Relaxed structures from a DFT study of gaseous SiF3(NH2); name: aminotrifluorosilane

They can include metastable forms and fragments. An ion may have rearranged or come apart. Learned potentials proposed many of the starting structures.

The neutral form of SiF3(NH2) (3 F, 2 H, 1 N and 1 Si atoms, singlet), relaxed in ωB97X-D3(BJ):
7
pbc="F F F"
Si 0.458 0.016 -0.422
F 0.855 -1.439 -0.895
F 0.057 0.905 -1.666
F 1.786 0.656 0.158
N -0.833 -0.07 0.645
H -0.905 -0.791 1.342
H -1.42 0.724 0.838

The cation of SiF3(NH2) (3 F, 2 H, 1 N and 1 Si atoms, charge +1, doublet), relaxed in ωB97X-D3(BJ):
7
pbc="F F F"
Si 0.597 0.079 -0.536
F 0.847 -1.376 -0.997
F -0.01 1.02 -1.602
F 1.732 0.698 0.315
N -0.777 -0.104 0.689
H -0.811 -0.852 1.391
H -1.578 0.536 0.739

The anion of SiF3(NH2) (3 F, 2 H, 1 N and 1 Si atoms, charge -1, doublet), relaxed in ωB97X-D3(BJ):
7
pbc="F F F"
Si 0.546 0.046 -0.555
F 0.561 -1.464 -1.215
F -0.536 0.663 -1.723
F 1.829 -0.292 0.52
N -0.644 0.128 0.732
H -0.296 0.225 1.673
H -1.46 0.695 0.568
